Relaxed structures: I41/amd Mo2N(001) on I-4 ZnAl2Te4(100)

4 cells of Mo2N(001) on 1 of ZnAl2Te4(100), with [110] along [010]; the film is strained by −0.2% and −1.7% in the plane and +2.4% along its normal. The learned potential PET-MAD placed the film on the substrate, for up to three pairs of terminations. DFT then relaxed up to 6 Å on each side of the interface, with the rest of the substrate held and the rest of the film rigid, and the same atoms of each slab alone.

The interface (12 Al, 48 Mo, 24 N, 24 Te and 6 Zn atoms), relaxed in r2SCAN+rVV10:
114
Lattice="6.006 0 0 0 11.8358 0 0 0 43.2" pbc="T T F"
Te 4.556 7.337 6.769
Te 1.445 10.41 6.852
Al 5.968 8.815 8.274
Zn 3.402 6.426 8.796
Al 2.594 11.357 8.866
Te 1.428 1.603 9.874
Te 4.589 4.353 9.904
Te 1.482 7.556 10.104
Te 4.514 10.209 10.095
Zn 6.002 0.029 11.513
Al 3.015 2.972 11.505
Al 0.005 5.905 11.5
Te 4.437 7.488 12.914
Te 1.59 10.266 12.934
Te 4.572 1.57 13.09
Te 1.413 4.348 13.07
Al 3.003 0 14.503
Zn 3.003 5.918 14.503
Al 0 8.877 14.503
Te 1.434 1.57 15.916
Te 4.593 4.348 15.937
Te 1.569 7.488 16.093
Te 4.416 10.266 16.073
Zn 0 0 17.506
Al 3.003 2.959 17.506
Al 0 5.918 17.506
Te 4.437 7.488 18.919
Te 1.59 10.266 18.94
Te 4.572 1.57 19.096
Te 1.413 4.348 19.076
Zn 2.844 6.053 20.522
Al 6.002 8.885 20.496
Al 3.121 11.718 20.493
Te 1.432 1.265 21.901
Te 4.63 4.674 21.875
Te 1.431 7.596 22.241
Te 4.523 10.217 22.152
Al 3.089 2.927 23.022
Al 5.317 6.557 23.743
Zn 0.928 11.068 23.79
Te 4.702 1.327 24.302
Te 1.428 4.495 24.299
N 1.563 7.415 25.996
N 4.575 10.248 26
N 1.597 1.384 26.093
N 4.542 4.424 26.095
Mo 0.069 2.904 26.23
Mo 3.08 2.901 26.209
Mo 2.929 5.864 26.22
Mo 0.06 8.829 26.198
Mo 3.202 11.796 26.227
Mo 0.004 5.895 26.263
Mo 3.082 8.815 26.253
Mo 0.119 11.756 26.278
Mo 4.58 1.406 28.006
Mo 1.563 4.404 28.003
Mo 4.524 7.394 27.962
Mo 1.62 10.255 27.965
Mo 1.551 1.444 28.149
Mo 1.605 7.34 28.119
Mo 4.545 10.314 28.123
Mo 4.586 4.367 28.152
N 0.07 8.821 28.237
N 0.065 2.905 28.308
N 3.094 5.861 28.295
N 3.045 11.783 28.301
N 4.571 1.425 30.099
N 1.573 4.39 30.094
N 4.579 7.348 30.093
N 1.564 10.301 30.093
Mo 3.066 2.905 30.234
Mo 0.06 5.867 30.233
Mo 3.062 8.816 30.215
Mo 0.066 11.771 30.234
Mo 0.07 2.908 30.406
Mo 3.088 5.858 30.399
Mo 0.066 8.826 30.384
Mo 3.055 11.794 30.399
Mo 1.569 1.427 32.1
Mo 4.572 4.386 32.1
Mo 1.569 7.345 32.1
Mo 4.572 10.304 32.1
Mo 4.588 1.438 32.199
Mo 1.585 4.397 32.199
Mo 4.588 7.356 32.199
Mo 1.585 10.315 32.199
N 3.069 2.908 32.351
N 0.066 5.867 32.351
N 3.069 8.825 32.351
N 0.066 11.784 32.351
N 1.553 1.425 34.196
N 4.556 4.384 34.196
N 1.553 7.343 34.196
N 4.556 10.302 34.196
Mo 0.035 2.879 34.331
Mo 3.038 5.838 34.331
Mo 0.035 8.797 34.331
Mo 3.038 11.755 34.331
Mo 3.088 2.898 34.466
Mo 0.085 5.857 34.466
Mo 3.088 8.816 34.466
Mo 0.085 11.775 34.466
Mo 4.55 1.406 36.176
Mo 1.661 1.49 36.208
Mo 1.547 4.365 36.176
Mo 4.664 4.449 36.208
Mo 4.55 7.324 36.176
Mo 1.661 7.408 36.208
Mo 1.547 10.283 36.176
Mo 4.664 10.367 36.208
N 0.041 2.853 36.517
N 3.044 5.812 36.517
N 0.041 8.771 36.517
N 3.044 11.73 36.517

The strained slab of I41/amd Mo2N(001) alone (48 Mo and 24 N atoms), relaxed in r2SCAN+rVV10:
72
Lattice="6.006 0 0 0 11.8358 0 0 0 24" pbc="T T F"
N 1.58 1.406 6.695
N 4.583 4.365 6.695
N 1.58 7.324 6.695
N 4.583 10.283 6.695
Mo 0.08 2.888 7.002
Mo 3.083 5.847 7.002
Mo 0.08 8.806 7.002
Mo 3.083 11.764 7.002
Mo 3.079 2.888 7.074
Mo 0.076 5.847 7.074
Mo 3.079 8.806 7.074
Mo 0.076 11.765 7.074
Mo 4.586 1.406 8.717
Mo 1.583 4.365 8.717
Mo 4.586 7.324 8.717
Mo 1.583 10.283 8.717
Mo 1.579 1.41 8.877
Mo 4.582 4.369 8.877
Mo 1.579 7.328 8.877
Mo 4.582 10.287 8.877
N 0.077 2.889 9.031
N 3.08 5.848 9.031
N 0.077 8.807 9.031
N 3.08 11.766 9.031
N 4.585 1.411 10.856
N 1.582 4.37 10.856
N 4.585 7.329 10.856
N 1.582 10.288 10.856
Mo 3.077 2.885 10.999
Mo 0.074 5.844 10.999
Mo 3.077 8.803 10.999
Mo 0.074 11.761 10.999
Mo 0.083 2.888 11.161
Mo 3.086 5.846 11.161
Mo 0.083 8.805 11.161
Mo 3.086 11.764 11.161
Mo 1.581 1.407 12.863
Mo 4.584 4.366 12.863
Mo 1.581 7.325 12.863
Mo 4.584 10.284 12.863
Mo 4.601 1.418 12.961
Mo 1.598 4.377 12.961
Mo 4.601 7.336 12.961
Mo 1.598 10.295 12.961
N 3.081 2.887 13.113
N 0.078 5.846 13.113
N 3.081 8.805 13.113
N 0.078 11.764 13.113
N 1.565 1.404 14.958
N 4.568 4.363 14.958
N 1.565 7.322 14.958
N 4.568 10.281 14.958
Mo 0.047 2.858 15.094
Mo 3.05 5.817 15.094
Mo 0.047 8.776 15.094
Mo 3.05 11.735 15.094
Mo 3.101 2.878 15.228
Mo 0.098 5.837 15.228
Mo 3.101 8.796 15.228
Mo 0.098 11.755 15.228
Mo 4.562 1.386 16.938
Mo 1.559 4.345 16.938
Mo 4.562 7.303 16.938
Mo 1.559 10.262 16.938
Mo 1.673 1.47 16.97
Mo 4.676 4.429 16.97
Mo 1.673 7.387 16.97
Mo 4.676 10.347 16.97
N 0.054 2.833 17.28
N 3.057 5.792 17.28
N 0.054 8.751 17.28
N 3.057 11.71 17.28
